Relaxed structures from a DFT study of the fcc Rh(111) / 6 atomic planes of rock-salt TiN(001) / fcc Rh(111) junction

They can include metastable forms and reference structures, such as a clean host or a free molecule. Learned potentials proposed many of the starting structures, and made any amorphous part.

The stack (N66Rh156Ti66), relaxed in r2SCAN under constraints:
288
Lattice="9.6145 0 0 2.9341 10.3556 0 0 0 46" pbc="T T F"
Rh 4.054 0.24 6.5
Rh 6.641 0.887 6.5
Rh 9.228 1.534 6.5
Rh 2.2 2.181 6.5
Rh 4.787 2.829 6.5
Rh 7.374 3.476 6.5
Rh 9.961 4.123 6.5
Rh 2.934 4.77 6.5
Rh 5.521 5.418 6.5
Rh 8.108 6.065 6.5
Rh 10.695 6.712 6.5
Rh 3.667 7.359 6.5
Rh 6.254 8.006 6.5
Rh 8.841 8.654 6.5
Rh 11.428 9.301 6.5
Rh 4.401 9.948 6.5
Rh 8.124 0.451 8.698
Rh 1.096 1.098 8.698
Rh 3.683 1.745 8.698
Rh 6.27 2.392 8.698
Rh 8.857 3.04 8.698
Rh 1.83 3.687 8.698
Rh 4.417 4.334 8.698
Rh 7.004 4.981 8.698
Rh 9.591 5.628 8.698
Rh 2.563 6.276 8.698
Rh 5.15 6.923 8.698
Rh 7.737 7.57 8.698
Rh 10.324 8.217 8.698
Rh 3.297 8.865 8.698
Rh 5.884 9.512 8.698
Rh 8.471 10.159 8.698
Rh 4.043 5.826 10.838
Rh 6.628 6.476 10.832
Rh 9.215 7.127 10.835
Rh 11.805 7.784 10.844
Rh 9.614 0.034 10.881
Rh 2.583 0.679 10.891
Rh 5.172 1.32 10.903
Rh 7.756 1.956 10.928
Rh 10.337 2.592 10.922
Rh 3.314 3.236 10.903
Rh 5.906 3.877 10.896
Rh 8.489 4.521 10.878
Rh 11.071 5.174 10.852
Rh 4.781 8.44 10.85
Rh 7.375 9.093 10.854
Rh 9.966 9.743 10.863
Rh 2.942 4.75 13.024
Rh 5.525 5.4 13.008
Rh 8.104 6.048 13
Rh 10.691 6.694 12.995
Rh 3.673 7.34 12.988
Rh 6.273 7.991 12.983
Rh 8.871 8.645 12.991
Rh 11.455 9.299 13.031
Rh 4.061 0.24 13.086
Rh 6.652 0.884 13.141
Rh 9.968 4.104 13.078
Rh 4.414 9.948 13.062
Rh 9.227 1.512 13.243
Rh 2.208 2.139 13.191
Rh 4.803 2.792 13.182
Rh 7.394 3.451 13.17
Rh 4.414 4.407 15.233
Rh 7 5.063 15.243
Rh 9.593 5.672 15.23
Rh 2.559 6.256 15.209
Rh 5.151 6.913 15.192
Rh 7.745 7.583 15.181
Rh 10.328 8.209 15.182
Rh 3.307 8.811 15.209
Rh 5.886 9.448 15.226
Rh 1.84 3.748 15.261
Rh 8.45 10.11 15.252
Rh 8.072 0.384 15.461
Rh 8.913 3.115 15.524
Rh 1.063 1.053 15.565
Rh 3.68 1.758 15.586
Rh 6.299 2.442 15.584
Ti 6.578 7.295 17.444
Ti 7.605 4.514 17.55
Ti 10.542 5.427 17.508
Ti 3.771 6.346 17.466
Ti 9.41 8.219 17.471
Ti 2.705 9.143 17.522
Ti 5.617 0.696 17.581
Ti 8.526 1.652 17.629
Ti 1.81 2.617 17.583
Ti 4.681 3.563 17.571
Ti 5.642 10.095 17.564
N 0.828 0.71 17.696
N 3.704 1.647 17.709
N 6.575 2.59 17.706
N 9.469 3.529 17.686
N 10.469 10.126 17.701
N 2.784 4.484 17.826
N 5.653 5.421 17.842
N 8.525 6.358 17.824
N 11.417 7.293 17.812
N 4.685 8.231 17.831
N 7.557 9.168 17.82
Ti 0.815 0.702 19.8
N 5.619 0.706 19.765
Ti 3.702 1.65 19.805
N 8.51 1.65 19.755
N 1.783 2.593 19.762
Ti 6.586 2.599 19.801
N 4.679 3.535 19.784
Ti 9.485 3.547 19.803
Ti 2.766 4.488 19.812
N 7.57 4.476 19.785
Ti 5.656 5.431 19.802
N 10.453 5.414 19.786
N 3.726 6.359 19.811
Ti 8.538 6.367 19.795
N 6.611 7.299 19.817
Ti 11.416 7.293 19.791
Ti 4.683 8.225 19.794
N 9.499 8.241 19.788
N 2.769 9.18 19.779
Ti 7.572 9.168 19.796
N 5.659 10.121 19.78
Ti 10.464 10.108 19.801
N 0.812 0.708 21.883
Ti 5.62 0.705 21.934
N 3.702 1.651 21.885
Ti 8.51 1.652 21.919
Ti 1.784 2.597 21.934
N 6.591 2.593 21.887
Ti 4.674 3.539 21.947
N 9.48 3.535 21.893
N 2.755 4.476 21.92
N 5.645 5.417 21.927
N 8.533 6.357 21.924
N 11.419 7.297 21.918
N 4.694 8.238 21.919
Ti 2.771 9.175 21.947
N 7.583 9.179 21.916
Ti 5.662 10.118 21.946
N 10.47 10.121 21.892
Ti 7.562 4.48 21.951
Ti 10.454 5.419 21.957
Ti 3.728 6.358 21.972
Ti 6.613 7.296 21.976
Ti 9.498 8.235 21.959
Ti 0.812 0.712 23.981
N 5.62 0.711 24.04
Ti 3.703 1.651 23.978
N 8.505 1.651 24.034
N 1.782 2.592 24.041
Ti 6.588 2.595 23.981
Ti 9.474 3.536 24.001
Ti 2.752 4.472 24.003
Ti 5.647 5.412 24.019
Ti 8.535 6.348 24.01
Ti 11.418 7.297 24.01
Ti 4.697 8.239 24.006
N 2.776 9.183 24.038
Ti 7.586 9.18 24.007
N 5.666 10.124 24.04
Ti 10.47 10.126 23.989
N 4.67 3.531 24.054
N 7.561 4.472 24.063
N 10.451 5.414 24.064
N 3.726 6.356 24.057
N 6.618 7.297 24.059
N 9.501 8.237 24.052
Ti 5.619 0.717 26.119
Ti 8.491 1.654 26.119
Ti 1.787 2.592 26.124
Ti 4.666 3.526 26.142
Ti 3.718 6.355 26.118
Ti 6.635 7.295 26.122
Ti 9.501 8.226 26.125
Ti 2.786 9.188 26.096
Ti 5.673 10.119 26.102
N 0.81 0.707 26.155
N 3.699 1.646 26.159
N 6.587 2.593 26.184
N 9.474 3.536 26.154
N 2.747 4.476 26.185
Ti 7.558 4.471 26.155
N 5.641 5.415 26.162
Ti 10.446 5.414 26.153
N 8.538 6.344 26.215
N 11.424 7.302 26.162
N 4.701 8.244 26.168
N 7.59 9.181 26.169
N 10.471 10.123 26.158
N 5.672 10.118 28.145
N 5.615 0.706 28.16
N 8.488 1.64 28.169
N 1.776 2.583 28.172
N 4.634 3.519 28.177
N 10.488 5.423 28.246
N 3.742 6.374 28.166
N 6.636 7.304 28.17
N 9.506 8.234 28.168
N 2.786 9.19 28.151
Ti 0.812 0.66 28.292
Ti 3.682 1.612 28.313
Ti 9.486 3.46 28.266
Ti 2.743 4.484 28.349
N 7.512 4.461 28.261
Ti 5.62 5.472 28.255
Ti 11.446 7.364 28.273
Ti 4.714 8.274 28.313
Ti 7.605 9.184 28.293
Ti 10.475 10.127 28.285
Ti 6.564 2.583 28.374
Ti 8.554 6.334 28.415
Rh 5.659 0.708 30.181
Rh 8.517 1.515 30.196
Rh 1.589 2.358 30.189
Rh 4.268 3.346 30.184
Rh 11.03 5.875 30.241
Rh 4.095 6.456 30.176
Rh 6.764 7.401 30.186
Rh 9.566 8.273 30.18
Rh 2.784 9.08 30.175
Rh 5.728 10.106 30.171
Rh 6.699 4.523 30.257
Rh 9.172 4.211 30.519
Rh 11.06 7.712 32.336
Rh 1.828 0.609 32.416
Rh 4.406 1.248 32.382
Rh 6.998 1.873 32.376
Rh 9.616 2.504 32.447
Rh 2.609 3.19 32.432
Rh 5.842 6.391 32.404
Rh 8.449 7.06 32.376
Rh 4.043 8.342 32.37
Rh 6.609 8.997 32.396
Rh 9.191 9.662 32.403
Rh 11.784 10.312 32.41
Rh 5.187 3.841 32.477
Rh 3.236 5.749 32.461
Rh 7.727 4.48 32.608
Rh 10.312 5.119 32.596
Rh 7.363 0.377 34.618
Rh 0.338 1.014 34.63
Rh 2.926 1.674 34.626
Rh 5.513 2.315 34.619
Rh 3.673 4.268 34.648
Rh 4.382 6.861 34.633
Rh 6.975 7.506 34.623
Rh 9.569 8.153 34.612
Rh 2.548 8.796 34.612
Rh 5.13 9.442 34.61
Rh 7.712 10.092 34.607
Rh 8.104 2.955 34.657
Rh 1.088 3.609 34.666
Rh 6.241 4.932 34.677
Rh 8.83 5.591 34.691
Rh 1.807 6.228 34.66
Rh 3.296 0.174 36.808
Rh 5.883 0.821 36.808
Rh 8.47 1.468 36.808
Rh 1.443 2.116 36.808
Rh 4.03 2.763 36.808
Rh 6.617 3.41 36.808
Rh 9.204 4.057 36.808
Rh 2.176 4.704 36.808
Rh 4.763 5.352 36.808
Rh 7.35 5.999 36.808
Rh 9.937 6.646 36.808
Rh 2.91 7.293 36.808
Rh 5.497 7.941 36.808
Rh 8.084 8.588 36.808
Rh 10.671 9.235 36.808
Rh 3.643 9.882 36.808
Rh 1.813 0.61 39.006
Rh 4.4 1.257 39.006
Rh 6.987 1.905 39.006
Rh 9.574 2.552 39.006
Rh 2.547 3.199 39.006
Rh 5.134 3.846 39.006
Rh 7.721 4.493 39.006
Rh 10.308 5.141 39.006
Rh 3.28 5.788 39.006
Rh 5.867 6.435 39.006
Rh 8.454 7.082 39.006
Rh 11.041 7.73 39.006
Rh 4.014 8.377 39.006
Rh 6.601 9.024 39.006
Rh 9.188 9.671 39.006
Rh 11.775 10.318 39.006

The stack (N66Rh154Ti66), relaxed in r2SCAN under constraints:
286
Lattice="9.6145 0 0 2.9341 10.3556 0 0 0 46" pbc="T T F"
Rh 4.054 0.24 6.5
Rh 6.641 0.887 6.5
Rh 9.228 1.534 6.5
Rh 2.2 2.181 6.5
Rh 4.787 2.829 6.5
Rh 7.374 3.476 6.5
Rh 9.961 4.123 6.5
Rh 2.934 4.77 6.5
Rh 5.521 5.418 6.5
Rh 8.108 6.065 6.5
Rh 10.695 6.712 6.5
Rh 3.667 7.359 6.5
Rh 6.254 8.006 6.5
Rh 8.841 8.654 6.5
Rh 11.428 9.301 6.5
Rh 4.401 9.948 6.5
Rh 8.124 0.451 8.698
Rh 1.096 1.098 8.698
Rh 3.683 1.745 8.698
Rh 6.27 2.392 8.698
Rh 8.857 3.04 8.698
Rh 1.83 3.687 8.698
Rh 4.417 4.334 8.698
Rh 7.004 4.981 8.698
Rh 9.591 5.628 8.698
Rh 2.563 6.276 8.698
Rh 5.15 6.923 8.698
Rh 7.737 7.57 8.698
Rh 10.324 8.217 8.698
Rh 3.297 8.865 8.698
Rh 5.884 9.512 8.698
Rh 8.471 10.159 8.698
Rh 7.765 1.949 10.843
Rh 0.741 2.607 10.833
Rh 3.328 3.268 10.847
Rh 9.606 0.007 10.876
Rh 2.585 0.648 10.87
Rh 5.171 1.307 10.879
Rh 5.883 3.915 10.855
Rh 8.475 4.55 10.852
Rh 11.068 5.192 10.857
Rh 4.046 5.844 10.87
Rh 6.639 6.487 10.881
Rh 9.224 7.131 10.88
Rh 11.807 7.779 10.886
Rh 4.781 8.426 10.889
Rh 7.365 9.07 10.882
Rh 9.948 9.717 10.875
Rh 2.241 2.172 12.937
Rh 9.275 1.543 13.022
Rh 7.332 3.437 12.953
Rh 9.921 4.072 13.037
Rh 4.084 0.222 13.121
Rh 6.678 0.895 13.086
Rh 4.79 2.811 13.05
Rh 2.925 4.717 13.084
Rh 5.527 5.388 13.112
Rh 8.147 6.028 13.126
Rh 10.734 6.662 13.072
Rh 3.676 7.338 13.08
Rh 6.265 7.994 13.09
Rh 8.854 8.648 13.079
Rh 11.43 9.311 13.088
Rh 4.405 9.937 13.145
Rh 8.079 3.855 15.248
Rh 8.377 0.856 15.257
Rh 1.701 1.779 15.274
Rh 10.906 4.76 15.255
Rh 3.972 5.736 15.256
Rh 6.736 6.496 15.26
Rh 9.635 7.452 15.261
Rh 3.001 8.618 15.261
Rh 5.848 9.496 15.264
Rh 8.613 10.23 15.256
Ti 3.894 0.957 17.061
Ti 6.722 1.885 17.072
N 4.855 2.816 17.147
Ti 9.667 2.809 17.079
Ti 2.986 3.747 17.073
Ti 5.809 4.678 17.065
Ti 8.715 5.66 17.09
Ti 1.996 6.601 17.11
Ti 4.88 7.531 17.129
Ti 7.749 8.455 17.134
Ti 10.642 9.39 17.113
Ti 3.927 10.339 17.103
N 5.787 0 17.248
N 8.687 0.935 17.248
N 7.737 3.753 17.23
N 10.637 4.703 17.246
N 3.914 5.636 17.244
N 1.972 1.88 17.263
N 6.799 6.586 17.254
N 9.684 7.524 17.262
N 2.952 8.465 17.262
N 5.839 9.404 17.263
N 3.886 0.94 19.227
N 6.767 1.878 19.224
N 9.659 2.817 19.235
N 2.941 3.758 19.221
N 5.821 4.694 19.223
N 8.712 5.639 19.243
N 1.99 6.581 19.243
N 4.876 7.522 19.242
N 7.762 8.466 19.243
N 10.649 9.408 19.246
N 3.926 10.35 19.249
Ti 8.686 0.942 19.269
Ti 1.971 1.88 19.269
Ti 4.854 2.816 19.29
Ti 7.737 3.756 19.254
Ti 10.632 4.693 19.265
Ti 3.907 5.634 19.274
Ti 6.796 6.569 19.28
Ti 9.685 7.52 19.292
Ti 2.952 8.47 19.295
Ti 5.844 9.42 19.287
Ti 8.733 10.353 19.276
Ti 0.995 0 21.42
Ti 3.886 0.941 21.414
N 8.689 0.937 21.363
N 1.964 1.878 21.357
Ti 6.769 1.882 21.409
N 4.854 2.817 21.369
Ti 9.657 2.819 21.413
Ti 2.938 3.754 21.4
N 7.741 3.756 21.354
Ti 5.825 4.693 21.409
N 10.631 4.698 21.358
N 3.905 5.637 21.357
Ti 8.709 5.632 21.419
Ti 1.983 6.577 21.413
N 6.792 6.579 21.358
Ti 4.873 7.52 21.4
N 9.682 7.523 21.363
N 2.956 8.466 21.364
Ti 7.765 8.467 21.4
N 5.846 9.409 21.359
Ti 10.655 9.413 21.416
N 8.736 10.353 21.36
N 3.883 0.938 23.508
Ti 8.693 0.939 23.468
Ti 1.962 1.882 23.465
N 6.772 1.878 23.514
Ti 4.854 2.82 23.458
N 9.659 2.819 23.498
N 2.934 3.757 23.495
Ti 7.743 3.755 23.474
N 5.823 4.697 23.51
Ti 10.63 4.695 23.459
Ti 3.897 5.637 23.46
N 8.711 5.637 23.507
N 1.985 6.579 23.506
Ti 6.789 6.58 23.453
N 4.874 7.522 23.475
Ti 9.685 7.52 23.459
Ti 2.955 8.466 23.455
N 7.765 8.466 23.471
Ti 5.845 9.41 23.45
N 10.655 9.409 23.506
N 3.927 10.352 23.508
Ti 8.742 10.351 23.466
Ti 7.768 8.469 25.54
Ti 1.01 -0.001 25.584
Ti 3.894 0.942 25.589
N 8.694 0.933 25.638
N 1.969 1.872 25.632
Ti 6.776 1.882 25.614
N 4.857 2.818 25.64
Ti 9.66 2.819 25.609
Ti 2.93 3.755 25.61
N 7.733 3.76 25.649
Ti 5.812 4.69 25.604
N 10.626 4.703 25.631
N 3.897 5.639 25.625
Ti 8.702 5.631 25.586
Ti 1.969 6.577 25.591
N 6.785 6.575 25.601
Ti 4.856 7.522 25.552
N 9.681 7.523 25.617
N 2.955 8.465 25.621
N 5.85 9.415 25.601
Ti 10.675 9.41 25.584
N 8.745 10.351 25.627
N 4.87 7.535 27.549
N 7.758 8.462 27.535
N 9.669 2.818 27.619
N 2.929 3.763 27.62
N 3.899 0.913 27.702
N 6.781 1.844 27.724
N 5.801 4.735 27.722
N 8.678 5.668 27.697
N 1.944 6.596 27.685
Ti 6.743 6.645 27.745
N 10.701 9.397 27.684
N 3.968 10.331 27.686
Ti 8.658 0.912 27.808
Ti 1.923 1.851 27.85
Ti 3.913 5.686 27.804
Ti 9.614 7.535 27.759
Ti 3.001 8.459 27.787
Ti 5.89 9.37 27.767
Ti 8.728 10.284 27.776
Ti 4.834 2.795 27.879
Ti 7.797 3.796 27.882
Ti 10.693 4.714 27.851
Rh 4.127 0.369 29.823
Rh 8.268 6.174 29.82
Rh 10.88 6.791 29.847
Rh 11.44 9.437 29.848
Rh 4.438 10.061 29.816
Rh 6.746 1.095 29.885
Rh 5.646 5.493 29.868
Rh 3.8 7.423 30.033
Rh 8.933 8.751 30.044
Rh 9.352 1.712 30.089
Rh 3.045 4.857 30.093
Rh 6.367 8.083 30.057
Rh 2.31 2.333 30.176
Rh 4.886 2.965 30.198
Rh 7.487 3.59 30.207
Rh 10.075 4.218 30.179
Rh 8.224 0.599 32.21
Rh 9.718 5.786 32.234
Rh 2.69 6.418 32.243
Rh 5.278 7.051 32.23
Rh 7.855 7.702 32.218
Rh 10.433 8.354 32.199
Rh 3.388 9.018 32.169
Rh 5.978 9.672 32.166
Rh 8.57 10.328 32.179
Rh 1.206 1.224 32.284
Rh 3.796 1.866 32.324
Rh 6.378 2.517 32.349
Rh 4.527 4.487 32.317
Rh 7.122 5.14 32.266
Rh 8.96 3.17 32.367
Rh 1.932 3.826 32.359
Rh 0.095 0.14 34.436
Rh 6.747 6.641 34.443
Rh 9.331 7.284 34.429
Rh 2.298 7.927 34.416
Rh 4.883 8.571 34.416
Rh 7.471 9.216 34.419
Rh 10.06 9.86 34.417
Rh 2.681 0.783 34.459
Rh 5.27 1.431 34.479
Rh 7.856 2.083 34.49
Rh 0.831 2.736 34.493
Rh 3.421 3.393 34.487
Rh 6.01 4.053 34.475
Rh 8.6 4.708 34.472
Rh 1.574 5.358 34.466
Rh 4.162 5.998 34.463
Rh 4.169 0.365 36.63
Rh 6.756 1.012 36.63
Rh 9.343 1.659 36.63
Rh 2.315 2.307 36.63
Rh 4.902 2.954 36.63
Rh 7.489 3.601 36.63
Rh 10.076 4.248 36.63
Rh 3.049 4.895 36.63
Rh 5.636 5.543 36.63
Rh 8.223 6.19 36.63
Rh 10.81 6.837 36.63
Rh 3.782 7.484 36.63
Rh 6.369 8.132 36.63
Rh 8.956 8.779 36.63
Rh 11.543 9.426 36.63
Rh 4.516 10.073 36.63
Rh 8.239 0.576 38.827
Rh 1.211 1.223 38.827
Rh 3.798 1.87 38.827
Rh 6.385 2.517 38.827
Rh 8.972 3.165 38.827
Rh 1.945 3.812 38.827
Rh 4.532 4.459 38.827
Rh 7.119 5.106 38.827
Rh 9.706 5.754 38.827
Rh 2.678 6.401 38.827
Rh 5.265 7.048 38.827
Rh 7.852 7.695 38.827
Rh 10.439 8.342 38.827
Rh 3.412 8.99 38.827
Rh 5.999 9.637 38.827
Rh 8.586 10.284 38.827

The stack (N66Rh159Ti66), relaxed in r2SCAN under constraints:
291
Lattice="9.6145 0 0 2.9341 10.3556 0 0 0 46" pbc="T T F"
Rh 4.054 0.24 6.5
Rh 6.641 0.887 6.5
Rh 9.228 1.534 6.5
Rh 2.2 2.181 6.5
Rh 4.787 2.829 6.5
Rh 7.374 3.476 6.5
Rh 9.961 4.123 6.5
Rh 2.934 4.77 6.5
Rh 5.521 5.418 6.5
Rh 8.108 6.065 6.5
Rh 10.695 6.712 6.5
Rh 3.667 7.359 6.5
Rh 6.254 8.006 6.5
Rh 8.841 8.654 6.5
Rh 11.428 9.301 6.5
Rh 4.401 9.948 6.5
Rh 8.124 0.451 8.698
Rh 1.096 1.098 8.698
Rh 3.683 1.745 8.698
Rh 6.27 2.392 8.698
Rh 8.857 3.04 8.698
Rh 1.83 3.687 8.698
Rh 4.417 4.334 8.698
Rh 7.004 4.981 8.698
Rh 9.591 5.628 8.698
Rh 2.563 6.276 8.698
Rh 5.15 6.923 8.698
Rh 7.737 7.57 8.698
Rh 10.324 8.217 8.698
Rh 3.297 8.865 8.698
Rh 5.884 9.512 8.698
Rh 8.471 10.159 8.698
Rh 7.751 1.955 10.828
Rh 10.352 2.609 10.837
Rh 12.535 10.346 10.847
Rh 2.578 0.646 10.858
Rh 5.158 1.302 10.852
Rh 3.315 3.259 10.852
Rh 5.9 3.905 10.858
Rh 8.495 4.56 10.874
Rh 11.076 5.195 10.897
Rh 4.048 5.836 10.895
Rh 6.639 6.485 10.897
Rh 9.227 7.131 10.911
Rh 11.805 7.775 10.9
Rh 4.777 8.416 10.878
Rh 7.359 9.072 10.88
Rh 9.942 9.7 10.867
Rh 9.243 1.522 12.936
Rh 6.637 0.868 12.987
Rh 2.247 2.164 13.014
Rh 4.759 2.812 13.031
Rh 7.38 3.481 12.994
Rh 4.054 0.243 13.098
Rh 9.986 4.1 13.084
Rh 2.948 4.713 13.123
Rh 5.541 5.37 13.126
Rh 8.135 6.04 13.129
Rh 10.715 6.69 13.135
Rh 3.67 7.346 13.087
Rh 6.253 8.002 13.074
Rh 8.821 8.657 13.102
Rh 11.404 9.271 13.095
Rh 4.405 9.91 13.052
Rh 8.137 0.497 15.149
Rh 1.101 1.09 15.071
Rh 6.28 2.411 15.082
Rh 8.84 2.988 15.152
Rh 5.159 6.971 15.233
Rh 2.62 6.286 15.303
Rh 7.7 7.657 15.262
Rh 5.477 0.005 15.37
Rh 1.851 3.512 15.367
Rh 4.436 4.25 15.425
Rh 7.076 4.998 15.437
Rh 3.231 8.885 15.449
Rh 5.853 9.598 15.435
Rh 9.717 5.587 15.453
Rh 10.211 8.299 15.451
Ti 0.688 0.771 17.4
Ti 3.649 1.747 17.407
Ti 6.601 2.742 17.403
Ti 9.476 3.66 17.441
N 5.563 0.776 17.455
N 1.743 2.726 17.456
N 4.604 3.647 17.489
Ti 2.73 4.635 17.472
N 7.482 4.598 17.548
Ti 5.556 5.563 17.487
Ti 8.423 6.456 17.485
Ti 11.412 7.399 17.509
Ti 4.695 8.293 17.517
Ti 7.523 9.213 17.479
N 2.763 9.257 17.55
N 5.636 10.207 17.493
Ti 10.378 10.202 17.452
N 8.458 1.754 17.608
N 10.354 5.535 17.558
N 3.662 6.469 17.639
N 9.498 8.327 17.555
N 6.566 7.39 17.673
N 3.651 1.75 19.511
N 0.772 0.814 19.572
Ti 5.567 0.814 19.595
Ti 8.457 1.753 19.62
Ti 1.735 2.689 19.595
N 6.53 2.69 19.581
Ti 4.619 3.626 19.609
N 9.428 3.637 19.595
N 2.698 4.573 19.597
Ti 7.499 4.573 19.649
N 5.586 5.51 19.619
Ti 10.378 5.515 19.645
N 8.479 6.455 19.622
N 11.37 7.399 19.624
N 4.65 8.345 19.629
Ti 2.738 9.291 19.648
N 7.54 9.285 19.606
Ti 5.622 10.233 19.61
N 10.422 10.224 19.589
Ti 3.66 6.453 19.683
Ti 6.574 7.398 19.691
Ti 9.467 8.34 19.65
Ti 0.763 0.818 21.741
N 5.567 0.812 21.697
Ti 3.652 1.754 21.714
N 8.458 1.754 21.718
N 1.734 2.692 21.697
N 4.62 3.631 21.704
N 7.508 4.572 21.726
N 10.396 5.514 21.725
N 3.671 6.456 21.746
N 9.449 8.342 21.725
N 2.725 9.285 21.716
N 5.615 10.227 21.701
Ti 10.418 10.23 21.746
Ti 6.539 2.69 21.753
Ti 9.429 3.631 21.758
Ti 2.697 4.571 21.756
Ti 5.586 5.509 21.766
Ti 8.48 6.455 21.777
N 6.561 7.399 21.756
Ti 11.365 7.397 21.773
Ti 4.645 8.343 21.771
Ti 7.534 9.286 21.764
N 0.763 0.812 23.822
Ti 5.562 0.814 23.81
N 3.651 1.754 23.837
Ti 8.461 1.755 23.81
Ti 1.742 2.695 23.808
Ti 4.618 3.634 23.813
Ti 7.504 4.576 23.824
Ti 10.394 5.51 23.833
Ti 3.672 6.45 23.827
Ti 6.558 7.396 23.834
Ti 9.444 8.344 23.822
Ti 2.725 9.284 23.804
Ti 5.615 10.23 23.805
N 10.419 10.225 23.823
N 6.537 2.695 23.856
N 9.427 3.635 23.864
N 2.699 4.574 23.851
N 5.588 5.513 23.859
N 8.478 6.455 23.879
N 11.366 7.397 23.869
N 4.642 8.341 23.866
N 7.529 9.284 23.858
Ti 0.781 0.813 25.899
Ti 3.669 1.752 25.947
Ti 6.545 2.701 25.942
Ti 11.357 7.392 25.947
Ti 4.625 8.336 25.943
Ti 7.506 9.283 25.937
Ti 10.413 10.222 25.895
N 5.568 0.813 25.964
N 8.463 1.758 25.955
N 1.738 2.694 25.971
N 4.622 3.629 25.983
Ti 9.432 3.644 25.956
Ti 2.703 4.576 25.96
N 7.515 4.574 26.001
Ti 5.59 5.518 25.969
N 10.393 5.516 26.005
N 3.665 6.461 25.992
Ti 8.475 6.454 25.971
N 6.554 7.402 25.999
N 9.438 8.339 25.982
N 2.717 9.277 25.955
N 5.613 10.225 25.968
N 0.762 0.8 27.897
N 10.421 10.23 27.898
N 3.688 1.739 28.033
N 6.571 2.668 28.049
N 2.705 4.563 27.995
N 5.578 5.514 27.977
N 4.599 8.361 28.044
N 7.48 9.297 28.044
Ti 5.63 0.802 28.103
Ti 8.508 1.693 28.09
Ti 1.722 2.644 28.14
N 9.445 3.6 28.079
N 8.464 6.492 28.083
N 11.349 7.423 28.063
Ti 9.46 8.406 28.127
Ti 2.678 9.324 28.115
Ti 5.558 10.232 28.132
Ti 4.555 3.62 28.183
Ti 7.443 4.537 28.229
Ti 10.404 5.53 28.216
Ti 3.706 6.484 28.202
Ti 6.594 7.425 28.157
Rh 4.394 1.579 30.198
Rh 7.004 2.195 30.171
Rh 9.628 2.873 30.207
Rh 8.526 7.268 30.244
Rh 11.146 7.993 30.181
Rh 4.155 8.665 30.167
Rh 6.773 9.284 30.187
Rh 8.91 0.283 30.406
Rh 1.863 0.948 30.386
Rh 2.617 3.522 30.413
Rh 9.282 9.972 30.383
Rh 5.205 4.154 30.518
Rh 10.391 5.41 30.547
Rh 3.353 6.041 30.532
Rh 5.924 6.66 30.451
Rh 7.79 4.778 30.557
Rh 4.844 0.018 32.537
Rh 9.639 8.4 32.527
Rh 2.617 9.055 32.514
Rh 5.206 9.711 32.515
Rh 7.42 0.67 32.562
Rh 0.383 1.321 32.573
Rh 2.97 1.96 32.582
Rh 5.556 2.588 32.575
Rh 8.153 3.231 32.609
Rh 4.455 7.151 32.635
Rh 7.051 7.776 32.56
Rh 1.133 3.885 32.656
Rh 3.729 4.545 32.701
Rh 6.315 5.201 32.713
Rh 8.898 5.856 32.696
Rh 1.865 6.508 32.674
Rh 3.362 0.448 34.756
Rh 5.942 1.091 34.771
Rh 8.527 1.733 34.785
Rh 1.497 2.376 34.804
Rh 4.084 3.016 34.809
Rh 6.673 3.665 34.816
Rh 9.263 4.32 34.818
Rh 2.237 4.979 34.83
Rh 4.827 5.636 34.837
Rh 7.418 6.29 34.834
Rh 10.003 6.943 34.824
Rh 2.977 7.591 34.806
Rh 5.564 8.235 34.781
Rh 8.147 8.871 34.762
Rh 10.735 9.514 34.764
Rh 3.71 10.159 34.762
Rh 8.901 0.243 36.972
Rh 1.873 0.89 36.972
Rh 4.46 1.537 36.972
Rh 7.047 2.185 36.972
Rh 9.634 2.832 36.972
Rh 2.607 3.479 36.972
Rh 5.194 4.126 36.972
Rh 7.781 4.774 36.972
Rh 10.368 5.421 36.972
Rh 3.34 6.068 36.972
Rh 5.927 6.715 36.972
Rh 8.514 7.362 36.972
Rh 11.101 8.01 36.972
Rh 4.074 8.657 36.972
Rh 6.661 9.304 36.972
Rh 9.248 9.951 36.972
Rh 4.831 0.032 39.169
Rh 7.418 0.679 39.169
Rh 0.39 1.326 39.169
Rh 2.977 1.974 39.169
Rh 5.564 2.621 39.169
Rh 8.151 3.268 39.169
Rh 1.124 3.915 39.169
Rh 3.711 4.563 39.169
Rh 6.298 5.21 39.169
Rh 8.885 5.857 39.169
Rh 1.857 6.504 39.169
Rh 4.444 7.151 39.169
Rh 7.031 7.799 39.169
Rh 9.618 8.446 39.169
Rh 2.591 9.093 39.169
Rh 5.178 9.74 39.169
